Relaxed crystal structures

NaTi2Cl6 (C2/m), relaxed in r2SCAN+U:
{"group": "C2/m", "cell": {"a": 6.411, "b": 10.788, "c": 6.236, "beta": 90.29}, "sites": [["Na", "2a", 0, 0, 0], ["Ti", "4h", 0, 0.3407, 0.5], ["Cl", "4i", 0.3585, 0, 0.741], ["Cl", "8j", 0.1734, 0.1746, 0.2795]]}
